Relaxed surfaces of MgS3Cs2 (P-1)

Miller indices refer to the conventional cell with roughly a = 7.0 Å, b = 8.2 Å, c = 8.5 Å, alpha = 57.0°, beta = 75.5°, gamma = 93.7°. A slab's termination, or an adsorbate's site, needn't be the most stable one. Unless it was free, the lattice is the bulk crystal's, which may come from another functional.

A (001) slab (8 Cs, 4 Mg and 12 S atoms), relaxed in r2SCAN+rVV10:
24
Lattice="6.937 0 0 0.546 8.2323 0 0 0 27.6208" pbc="T T F"
Cs 0.61 5.648 8.304
Cs 4.135 3.102 8.568
S 6.427 0.632 8.677
S 3.721 6.777 9.224
S 0.644 2.289 9.316
Mg 1.891 0.351 10.306
Mg 5.439 7.994 10.478
S 3.67 1.538 11.559
S 6.705 6.267 11.746
Cs 3.286 5.036 12.305
S 1.193 7.734 12.293
Cs 6.69 2.793 12.801
Cs 2.942 0.632 14.82
S 2.048 3.923 15.328
Cs 6.891 6.621 15.316
S 3.473 5.39 15.875
S 5.962 1.886 16.061
Mg 4.739 3.663 17.143
Mg 0.804 3.074 17.315
S 2.051 1.136 18.304
S 6.456 4.88 18.397
S 3.205 2.793 18.944
Cs 5.496 0.323 19.053
Cs 2.63 6.009 19.317

A (010) slab (8 Cs, 4 Mg and 12 S atoms), relaxed in r2SCAN+rVV10:
24
Lattice="6.937 0 0 -2.1485 8.2567 0 0 0 30.1999" pbc="T T F"
Cs 0.637 4.759 8.43
S 3.731 4.9 9.829
Cs 3.438 1.388 10.334
S -0.219 2.563 10.902
S -0.101 6.613 11.083
Mg 5.444 4.597 11.555
Mg 2.525 5.06 11.934
S 1.234 2.988 12.379
S 1.226 7.02 12.684
Cs 4.697 8.195 13.233
S 4.242 4.715 13.649
Cs 3.421 1.572 14.897
Cs 0.366 4.551 15.302
S 6.482 1.408 16.551
Cs 3.878 6.185 16.967
S 0.412 7.361 17.515
S 2.553 3.135 17.821
Mg 1.261 1.064 18.265
Mg 5.28 1.526 18.645
S 1.739 7.767 19.116
S 4.006 3.561 19.298
Cs 0.348 4.736 19.866
S 0.056 1.224 20.371
Cs 3.15 1.365 21.77

A (-111) slab (12 Cs, 6 Mg and 18 S atoms), relaxed in r2SCAN+rVV10 with the first 14 atoms held:
36
Lattice="8.0031 0 0 -1.371 10.3313 0 0 0 30.5109" pbc="T T F"
Cs -0.687 6.507 12.826
Cs 5.358 2.695 13.048
S 0.801 3.56 13.749
Cs 1.202 0.154 13.752
Mg 3.06 5.698 14.468
S 1.794 7.708 14.953
S 2.363 3.433 15.17
S 6.014 0.039 15.341
S 5.213 6.096 15.558
Mg 3.947 8.106 16.043
Cs 7.176 3.318 16.759
S 6.206 10.243 16.762
Cs 3.02 0.777 17.463
Cs -0.309 7.296 17.685
Cs 5.256 0.988 8.648
S -1.207 9.422 8.635
Cs 5.732 6.041 9.261
Mg 0.731 1.033 10.017
S 7.475 3.079 10.213
S 2.415 5.779 10.635
S 6.161 9.263 10.676
S 2.865 1.532 10.951
Mg 1.601 3.579 11.336
Cs 3.003 8.884 11.98
S 3.909 5.639 12.133
S 3.098 8.164 18.378
Cs 4.003 4.919 18.53
Mg 5.406 10.225 19.175
S 5.513 1.94 19.56
S 0.846 4.54 19.835
S 4.592 8.024 19.875
S 0.903 0.393 20.298
Mg 7.647 2.439 20.494
Cs 1.275 7.762 21.25
Cs 3.122 2.484 21.863
S 0.211 4.381 21.876

A (-111) slab (20 Cs, 10 Mg and 30 S atoms), relaxed in r2SCAN+rVV10 with the first 14 atoms held:
60
Lattice="8.0031 0 0 -1.371 10.3313 0 0 0 39.7836" pbc="T T F"
Cs 3.02 0.777 17.463
Cs -0.309 7.296 17.685
Cs 3.537 4.755 18.388
S 3.136 8.162 18.385
Mg 5.395 10.299 19.105
S 5.5 1.977 19.589
S 4.699 8.034 19.806
S 0.347 4.64 19.978
S 0.917 0.366 20.195
Mg 7.654 2.375 20.679
S 1.91 4.513 21.399
Cs 1.509 7.92 21.395
Cs 5.355 5.378 22.099
Cs 3.398 1.566 22.321
Cs 5.284 1.006 8.625
S -1.196 9.422 8.675
Cs 5.821 6.073 9.277
Mg 0.764 1.048 10.013
S 7.534 3.109 10.126
S 2.497 5.812 10.603
S 6.15 9.319 10.714
S 2.896 1.544 10.945
Mg 1.651 3.617 11.261
Cs 2.983 8.886 12
S 3.963 5.65 12.126
Cs -0.704 6.629 12.916
Cs 5.448 2.666 12.96
S 0.834 3.655 13.652
Cs 1.207 0.252 13.807
Mg 3.084 5.67 14.448
S 1.798 7.671 14.991
S 2.372 3.389 15.084
S 6.01 0.034 15.31
S 5.221 6.068 15.588
Mg 3.966 8.097 16.041
Cs 7.197 3.305 16.716
S 6.185 10.218 16.75
S 6.864 2.456 23.033
Cs 5.852 9.369 23.067
Mg 1.08 4.577 23.742
S -0.175 6.606 24.195
S 0.408 2.309 24.474
S 2.674 9.286 24.699
S 3.248 5.004 24.793
Mg 1.962 7.004 25.336
Cs 5.21 2.092 25.976
S 4.212 9.019 26.131
Cs -0.402 10.008 26.824
Cs 5.75 6.045 26.868
S 1.083 7.024 27.658
Cs 2.063 3.788 27.783
Mg 3.395 9.057 28.523
S 3.521 0.799 28.839
S 6.9 3.355 29.069
S 2.549 6.863 29.181
S 5.515 9.565 29.658
Mg 5.653 1.295 29.77
Cs -0.775 6.601 30.506
S 6.242 3.252 31.109
Cs 1.133 1.337 31.158

A (100) slab (8 Cs, 4 Mg and 12 S atoms), relaxed in r2SCAN+rVV10 with the first 10 atoms held:
24
Lattice="8.0031 0 0 -3.7067 7.3709 0 0 0 28.4" pbc="T T F"
S -0.542 1.147 11.735
Cs 5.498 4.062 12.548
Mg 1.612 0.771 12.832
Cs 1.652 6.48 13.6
S 2.308 2.973 13.712
S 3.87 1.98 14.736
S -2.906 6.712 14.688
S -1.343 5.72 15.713
Cs -0.687 2.212 15.825
Mg 3.06 0.55 16.592
S 0.194 0.24 7.833
S 3.393 5.837 7.868
Cs 5.026 1.18 9.093
S 4.017 4.799 9.583
Cs 0.635 3.928 9.834
Mg -3.053 7.072 10.193
S -0.851 6.882 11.165
Cs 3.368 4.778 16.815
S 5.148 0.24 17.864
S 1.756 1.798 18.203
Mg 4.014 2.033 19.036
Cs -0.029 4.668 19.21
S 4.802 4.008 19.919
Cs 3.998 7.278 20.158

A (122) slab (24 Cs, 12 Mg and 36 S atoms), relaxed in r2SCAN+rVV10:
72
Lattice="8.0031 0 0 -0.3748 14.3359 0 0 0 35.0409" pbc="T T F"
S 6.591 7.027 7.803
Cs 3.272 5.973 8.666
Cs 2.947 1.191 8.77
Mg 6.898 4.973 9.048
S 0.023 12.947 9.107
S 6.799 0.001 9.308
Cs 5.19 11.178 9.292
S 0.933 3.858 9.504
Cs 0.923 9.233 9.737
S 6.103 7.439 9.839
S 5.295 3.453 10.015
Mg 7.38 2.202 10.315
Mg 0.616 12.883 11.47
S 2.693 11.557 11.636
S 1.684 0.815 12.115
S 2.188 7.179 12.332
Cs 7.237 5.361 12.547
Cs 3.048 3.84 12.64
Cs 5.123 9.082 12.59
Cs 4.674 14.26 12.568
S -0.031 1.872 12.737
S 0.61 8.38 13.05
S 7.172 11.854 13.137
Mg 1.309 10.707 13.423
Mg 2.663 7.169 14.788
S 4.863 6.065 14.98
Cs 0.786 14.16 15.376
S 3.481 9.373 15.588
S 1.97 10.838 15.789
Cs 7.152 3.405 15.855
S 4.355 1.187 15.988
S 2.849 2.676 16.018
Cs 7.027 8.506 16.092
Cs 5.172 12.268 16.22
S 1.359 6.01 16.496
Mg 3.553 4.954 16.669
Mg 5.04 1.267 18.372
S 7.234 0.211 18.545
Cs 3.046 8.288 18.821
Cs 1.191 12.051 18.949
S 5.744 3.545 19.023
S 4.238 5.034 19.053
Cs 1.441 2.816 19.186
S 6.248 9.719 19.251
S 4.737 11.184 19.453
Cs 7.432 6.397 19.665
S 3.73 0.156 20.061
Mg 5.555 13.388 20.252
Mg 6.909 9.85 21.618
S 1.046 8.703 21.904
S 7.608 12.177 21.991
S 0.621 4.349 22.304
Cs 5.544 2.381 22.401
Cs 1.356 0.86 22.494
Cs 3.544 6.296 22.473
Cs 3.095 11.475 22.45
S 6.03 13.378 22.709
S 6.909 5.406 22.926
S 5.525 9 23.405
Mg 7.602 7.674 23.57
Mg 1.212 4.019 24.726
S 3.298 2.768 25.026
S 2.115 13.117 25.202
Cs 7.295 11.324 25.304
S 7.659 2.363 25.537
S 1.793 6.22 25.733
Cs 3.028 9.379 25.749
S 0.192 7.609 25.934
Mg 1.695 1.248 25.993
Cs 5.646 5.03 26.271
Cs 5.321 0.248 26.375
S 1.627 13.53 27.238

A (100) slab (8 Cs, 4 Mg and 12 S atoms), relaxed in r2SCAN+rVV10 with the first 10 atoms held:
24
Lattice="8.0031 0 0 -3.7067 7.3709 0 0 0 29.4247" pbc="T T F"
Cs 5.498 4.062 12.548
Mg 1.612 0.771 12.832
Cs 1.652 6.48 13.6
S 2.308 2.973 13.712
S 3.87 1.98 14.736
S -2.906 6.712 14.688
S -1.343 5.72 15.713
Cs -0.687 2.212 15.825
Mg 3.06 0.55 16.592
Cs 3.469 4.63 16.877
S 3.686 6.197 8.228
Cs 4.999 1.258 9.185
S 4.067 4.664 9.665
Cs 0.761 4.101 9.867
Mg -3.145 6.942 10.234
S -0.888 6.904 11.129
S -0.514 1.212 11.641
S 5.185 0.109 17.783
S 1.852 1.788 18.296
Mg 4.109 1.75 19.191
Cs 0.204 4.591 19.558
S 4.901 4.029 19.759
Cs 7.675 0.063 20.24
S 5.282 2.495 21.197

A (1-10) slab (12 Cs, 6 Mg and 18 S atoms), relaxed in r2SCAN+rVV10:
36
Lattice="8.5317 0 0 -2.2833 8.341 0 0 0 31.0452" pbc="T T F"
Cs -0.323 3.259 8.226
S 1.964 0.07 8.477
S 5.457 4.993 8.955
Mg 6.16 7.183 9.017
Cs 2.31 6.197 9.509
S 6.741 0.543 9.563
Cs 3.963 2.334 10.475
S -0.489 7.957 10.557
S 0.729 3.463 11.514
S 6.51 0.067 11.615
Mg 0.224 1.113 11.801
Cs 6.442 5.352 12.235
Cs 1.558 7.018 13.573
Mg 1.487 2.983 13.794
S 3.726 3.996 13.962
S 1 0.619 14.086
Cs 6.27 1.694 14.923
S -0.15 4.41 15.008
S 3.643 3.603 16.037
Cs 5.755 6.318 16.123
S 2.494 7.394 16.96
S -0.233 4.017 17.083
Mg 2.007 5.03 17.251
Cs 1.936 0.995 17.472
Cs 5.584 2.661 18.81
Mg 3.27 6.9 19.244
S 5.516 7.946 19.43
S 2.765 4.549 19.531
S 3.983 0.056 20.488
Cs -0.469 5.679 20.571
Cs 1.184 1.815 21.536
S 5.284 7.47 21.482
Mg 5.866 0.83 22.028
S 6.568 3.02 22.09
S 1.53 7.943 22.569
Cs 3.817 4.754 22.819

A (011) slab (8 Cs, 4 Mg and 12 S atoms), relaxed in r2SCAN+rVV10:
24
Lattice="6.937 0 0 2.6946 7.5358 0 0 0 30.9183" pbc="T T F"
Cs 1.53 0.331 8.682
S 1.285 3.581 9.404
S 6.669 2.465 10.328
Cs 7.464 6.943 10.518
S 4.224 5.616 11.169
Mg 2.571 3.828 11.468
Mg 5.459 3.726 12.055
S 3.767 2.012 12.546
S 8.223 5.112 13.186
Cs 0.63 0.639 13.282
S 6.717 4.001 14.174
Cs 6.75 7.317 15.373
Cs 3.427 3.96 15.546
S 3.46 7.276 16.744
Cs 6.853 3.102 17.636
S 8.891 6.165 17.732
S 3.716 1.729 18.373
Mg 2.024 0.015 18.863
Mg 7.607 7.449 19.45
S 5.954 5.661 19.749
Cs 2.714 4.334 20.4
S 0.814 1.276 20.591
S 6.198 0.16 21.514
Cs 5.953 3.41 22.236

A (133) slab (20 Cs, 10 Mg and 30 S atoms), relaxed in r2SCAN+rVV10 with the first 24 atoms held:
60
Lattice="8.0031 0 0 -2.7104 20.2265 0 0 0 27.5722" pbc="T T F"
S -0.801 6.416 11.512
Cs 2.645 5.428 12.026
Mg 7.279 1.841 12.208
S 5.64 7.668 12.196
S 5.126 3 12.278
Cs 4.466 11.147 12.269
Cs 0.827 9.08 12.935
S 0.167 17.227 12.926
S -0.347 12.558 13.008
Mg -1.986 18.385 12.996
Cs 2.648 14.798 13.178
S 6.094 13.81 13.692
S 1.535 0.329 13.88
Cs 2.27 19.567 14.394
S -0.028 1.581 14.564
Cs 6.801 5.059 14.637
Mg -1.099 15.98 14.576
S 4.751 17.139 14.646
Cs 3.163 2.992 15.304
S 2.503 11.139 15.294
S 1.989 6.471 15.377
Mg 0.349 12.298 15.365
Cs 4.984 8.71 15.546
S 0.426 7.723 16.06
Cs 7.246 1.383 8.242
S 5.79 4.374 8.203
Cs 0.741 6.68 8.32
S 6.358 9.201 8.426
Mg 4.413 10.45 8.692
S 4.52 12.874 8.689
S 4.239 5.522 9.072
Cs 0.529 11.565 9.304
Mg 4.978 7.77 9.794
S 2.85 9.13 9.887
S 3.219 13.729 10.117
Cs 2.268 17.129 10.109
Mg 6.313 4.303 10.592
Cs -1.624 15.053 10.615
S 5.323 18.631 10.616
Cs 3.019 0.952 10.717
S 0.536 3.143 10.663
S 3.736 19.94 11.161
S 1.182 14.426 16.412
S -0.91 10.996 16.91
Cs 4.609 13.187 16.855
Mg 1.315 9.835 16.98
S -0.405 15.735 16.956
Cs -1.461 19.313 16.957
S 4.41 0.41 17.456
Cs 2.65 17.237 17.464
S 4.778 5.009 17.685
Mg 2.651 6.369 17.778
Cs 7.1 2.574 18.268
S 3.389 8.617 18.5
S 3.108 1.265 18.883
Mg 3.215 3.689 18.881
S 1.27 4.938 19.146
Cs 6.888 7.459 19.252
Cs 0.382 12.756 19.331
S 1.839 9.765 19.369

A (111) slab (12 Cs, 6 Mg and 18 S atoms), relaxed in r2SCAN+rVV10:
36
Lattice="8.0031 0 0 1.9608 9.3412 0 0 0 30.1404" pbc="T T F"
S 4.934 9.258 7.9
Cs 4.528 2.936 8.301
S 1.512 1.211 8.7
Cs 8.593 8.489 8.857
Mg 4.573 7.213 9.02
S 6.411 5.797 9.349
Cs 0.822 3.827 10.583
S 2.978 6.619 10.666
Mg 5.094 5.479 11.352
S 5.869 1.738 11.48
S 4.312 3.159 11.675
Cs 2.639 0.254 11.829
Cs 8.846 8.051 13.254
S 7.242 5.012 13.464
S 5.673 6.429 13.541
Mg 6.426 2.676 13.74
Cs 2.66 4.402 14.349
S 0.564 1.656 14.383
S 5.104 2.39 15.757
Cs 4.969 8.985 15.791
Mg 7.244 1.371 16.401
S 1.955 6.958 16.599
S 8.389 8.375 16.677
Cs 6.786 5.336 16.887
Cs 3.028 3.792 18.311
S 1.355 0.888 18.466
S 7.802 2.308 18.66
Mg 2.535 7.909 18.788
S 4.651 6.769 19.474
Cs 4.846 0.22 19.557
S 9.22 7.591 20.792
Mg 3.055 6.174 21.12
Cs 7.038 4.899 21.283
S 4.155 2.835 21.44
Cs 1.139 1.11 21.84
S 2.694 4.13 22.241

A (132) slab (20 Cs, 10 Mg and 30 S atoms), relaxed in r2SCAN+rVV10 with the first 24 atoms held:
60
Lattice="12.2292 0 0 5.3328 12.5737 0 0 0 29.3135" pbc="T T F"
Cs 10.391 11.33 12.361
S 13.101 8.856 12.501
S 5.384 2.15 12.746
Mg 5.161 4.61 12.963
Cs 1.88 1.345 13.176
S 10.754 2.262 13.312
S 2.777 4.683 13.508
Cs 11.651 5.6 13.644
Mg 8.371 2.335 13.858
S 8.147 4.794 14.074
S 5.763 10.662 14.32
Cs 8.473 8.188 14.46
Cs 3.625 7.858 14.854
S 6.335 5.384 14.994
S 16.181 11.252 15.24
Mg 10.624 1.138 15.456
Cs 12.677 10.446 15.669
S 9.321 11.363 15.805
S 8.241 1.21 16.001
Cs 4.885 2.127 16.138
Mg 6.938 11.436 16.351
S 1.381 1.322 16.567
S 11.227 7.19 16.813
Cs 13.937 4.716 16.953
Cs 14.061 7.957 7.859
S 7.531 11.172 8.508
S 11.751 10.091 8.98
Mg 9.423 9.89 9.26
Cs 4.51 2.318 9.5
S 13.847 5.008 9.464
S 11.942 5.822 9.936
Cs 11.988 2.29 9.997
S 7.571 12.218 10.361
Cs 8.517 4.929 10.599
Mg 11.661 8.268 10.563
S 5.259 5.643 10.784
Cs 5.993 9.094 10.947
S 9.278 8.249 11.051
Mg 2.927 5.835 11.371
S 14.805 8.311 11.378
S 7.197 1.579 11.817
Cs 15.049 11.674 11.985
Cs 9.279 4.372 17.329
S 11.798 1.894 17.497
S 9.523 7.735 17.936
Mg 9.172 10.211 17.943
S 15.05 7.797 18.263
Cs 6.106 6.952 18.367
S 6.84 10.403 18.529
Cs 15.81 11.118 18.715
Mg 12.667 7.778 18.751
S 4.527 3.828 18.952
Cs 7.007 1.182 19.317
S 12.386 10.224 19.378
Cs 2.256 1.154 19.814
S 10.481 11.038 19.85
Mg 2.675 6.156 20.053
S 12.577 5.955 20.334
S 4.567 4.874 20.805
Cs 10.267 8.089 21.455

A (212) slab (16 Cs, 8 Mg and 24 S atoms), relaxed in r2SCAN+rVV10 with the first 18 atoms held:
48
Lattice="9.5448 0 0 2.7764 13.5551 0 0 0 28.4718" pbc="T T F"
S 11.142 13.419 12.125
Cs 5.777 2.568 12.161
S 2.719 7.745 12.712
S 2.642 3.919 12.797
Cs 9.129 9.096 13.348
S 6.54 11.8 13.384
Cs 8.935 4.498 14.102
S 7.614 13.469 14.116
Mg 3.212 5.867 14.163
Mg 10.05 13.047 14.309
Cs 1.55 0.862 14.37
S 5.647 5.445 14.356
S 6.722 7.115 15.087
Cs 4.133 9.819 15.124
S 7.843 1.44 15.675
S 10.543 11.169 15.76
Cs 4.708 2.791 16.311
S 2.119 5.495 16.347
S 3.534 12.154 8.415
Cs 7.528 0.432 8.715
Cs 10.419 9.555 8.697
Mg 5.821 12.035 8.834
S 1.341 5.892 9.172
S 4.285 0.358 9.765
Cs 1.411 2.015 9.897
S 7.023 10.157 9.864
S 9.254 6.056 10.498
S 8.176 4.311 10.627
Cs 5.938 7.125 11.181
Mg 7.657 12.088 11.185
Cs 3.786 10.831 11.446
S 10.085 11.738 11.414
Mg 2.056 5.81 11.474
Cs 9.476 8.083 17.026
Mg 11.205 13.104 16.997
S 3.177 7.177 17.058
Mg 5.604 6.826 17.286
Cs 7.324 11.789 17.291
S 2.309 1.048 17.845
S 4.007 12.859 17.974
Cs 9.074 3.344 18.574
S 6.239 8.757 18.608
S 6.2 5.001 18.706
S 11.921 13.022 19.3
Mg 7.44 6.879 19.638
Cs 2.958 4.927 19.757
Cs 2.843 9.359 19.775
S 9.728 6.76 20.057

A (-121) slab (16 Cs, 8 Mg and 24 S atoms), relaxed in r2SCAN+rVV10 with the first 20 atoms held:
48
Lattice="8.6479 0 0 -1.1504 12.2227 0 0 0 30.3048" pbc="T T F"
Mg 7.307 3.518 12.825
S 5.391 8.146 12.919
Cs -0.375 10.246 12.992
Cs 1.898 6.816 13.135
Cs 2.525 2.591 13.543
Cs 3.648 11.384 13.686
S 7.68 1.261 13.759
Mg 5.764 5.889 13.853
S 7.922 5.081 14.603
S 5.721 8.918 14.861
S 3.947 5.326 15.443
S 1.746 9.163 15.701
S 3.139 0.76 16.546
Mg 3.904 8.354 16.451
Cs 6.02 2.859 16.619
Cs 7.143 11.652 16.761
Cs 7.77 7.427 17.17
Cs 1.395 3.998 17.313
S 4.277 6.097 17.386
Mg 2.361 10.725 17.48
S 1.666 8.663 8.297
S 7.106 11.522 8.752
S 0.203 3.338 9.296
Mg 0.578 10.636 9.282
Cs 5.517 1.898 9.375
Cs 2.836 5.513 9.363
Cs 7.191 6.476 9.904
Cs 4.371 10.065 10.025
Mg 0.586 1.028 10.125
S 1.285 8.426 10.377
S 2.788 0.125 10.691
S 0.493 4.085 11.257
S 7.456 0.47 11.797
S 5.175 4.375 11.98
S 4.493 9.869 18.325
S 3.363 1.551 18.508
S 0.528 10.158 19.048
S 8.031 1.896 19.614
S -0.264 5.817 19.927
Mg 1.584 0.993 20.18
Cs 5.297 4.179 20.28
Cs 2.477 7.767 20.401
Cs 5.302 0.122 20.929
Cs 6.832 8.73 20.942
Mg 0.442 3.608 21.023
S 0.817 10.905 21.009
S 2.562 2.721 21.553
S 8.002 5.58 22.008

A (101) slab (8 Cs, 4 Mg and 12 S atoms), relaxed in r2SCAN+rVV10 with the first 10 atoms held:
24
Lattice="8.2504 0 0 3.1364 8.0591 0 0 0 27.1789" pbc="T T F"
Cs 6.633 4.32 11.951
S 10.118 5.239 12.073
S 7.761 1.142 12.583
Mg 3.56 6.896 12.588
Cs 2.744 2.082 13.224
S 6.172 1.407 13.955
S 5.214 6.652 14.407
Cs 8.643 5.977 15.138
Mg 7.827 1.163 15.774
S 3.626 6.917 15.779
S 2.888 4.072 8.125
Cs 0.742 1.485 8.599
S 5.941 2.699 8.958
S 3.989 2.926 9.514
Mg 3.297 5.297 10.141
S 4.89 7.004 10.565
Cs 8.291 7.843 10.629
S 1.276 2.826 16.335
Cs 4.705 3.789 16.327
Cs 3.08 0.18 17.772
S 6.492 1.085 17.801
Mg 7.794 3.078 18.012
S 7.108 5.2 18.543
Cs 10.335 6.062 18.954

A (1-11) slab (12 Cs, 6 Mg and 18 S atoms), relaxed in r2SCAN+rVV10 with the first 12 atoms held:
36
Lattice="9.5448 0 0 0.9404 10.3793 0 0 0 27.0947" pbc="T T F"
Cs 4.514 0.45 12.059
S 4.838 3.865 12.108
Mg 7.273 3.481 12.37
Cs 1.228 8.057 12.381
S 7.766 1.269 13.229
S 8.366 5.544 13.179
S 3.764 3.629 13.916
S 4.363 7.904 13.866
Cs 1.356 1.116 14.714
Mg 4.856 5.692 14.725
S 7.291 5.309 14.986
Cs 7.615 8.723 15.035
Cs 5.63 1.661 8.123
S 9.216 9.841 8.08
Cs 8.929 6.356 8.338
Mg 1.924 9.346 8.98
S 2.391 0.979 9.186
S 2.44 7.113 9.36
S 8.223 9.499 9.932
S 7.819 3.365 9.989
Cs 5.557 6.881 10.739
Mg 8.37 1.169 10.837
S 1.263 0.622 10.953
Cs 1.644 4.097 11.007
Cs 0.941 5.076 16.087
S 1.321 8.551 16.142
Mg 3.759 8.004 16.257
Cs 6.573 2.292 16.356
S 4.31 5.809 17.105
S 4.847 10.054 17.162
S 9.689 2.06 17.735
S 9.738 8.194 17.908
Mg 1.601 10.206 18.115
Cs 3.2 2.818 18.757
Cs 6.5 7.513 18.971
S 3.853 9.712 19.014

A (10-1) slab (12 Cs, 6 Mg and 18 S atoms), relaxed in r2SCAN+rVV10 with the first 12 atoms held:
36
Lattice="8.2504 0 0 4.0546 11.5375 0 0 0 28.0352" pbc="T T F"
Cs 6.633 2.378 12.217
S 1.868 2.287 13.14
S 3.106 7.544 13.09
Mg 3.172 4.356 13.221
S 9.768 6.182 13.402
Cs 4.447 10.787 13.983
Cs 6.34 6.937 14.052
S 5.214 0.004 14.633
Mg 3.56 1.831 14.814
S 4.864 3.899 14.895
S 7.68 10.18 14.945
Cs 8.35 3.808 15.818
Cs 7.782 9.161 8.068
S 7.429 0.801 8.698
S 10.672 7.87 9.115
Mg 11.68 10.024 9.497
S 5.772 0.102 9.848
Cs 9.109 5.012 9.993
Cs 2.509 1.206 10.057
S 5.81 5.57 10.784
Mg 4.14 7.359 10.756
S 5.418 9.494 10.753
S 4.085 4.351 10.916
Cs 8.714 9.261 11.908
Cs 10.323 8.462 16.127
S 2.647 1.835 17.119
S 0.922 0.617 17.252
S 5.369 8.229 17.283
Mg 6.647 10.365 17.279
Cs 5.873 1.174 18.043
Cs 4.223 4.98 17.978
S 9.211 6.084 18.187
Mg 7.357 7.7 18.538
S 8.365 9.853 18.92
S 7.554 5.385 19.338
Cs 11.255 8.563 19.968
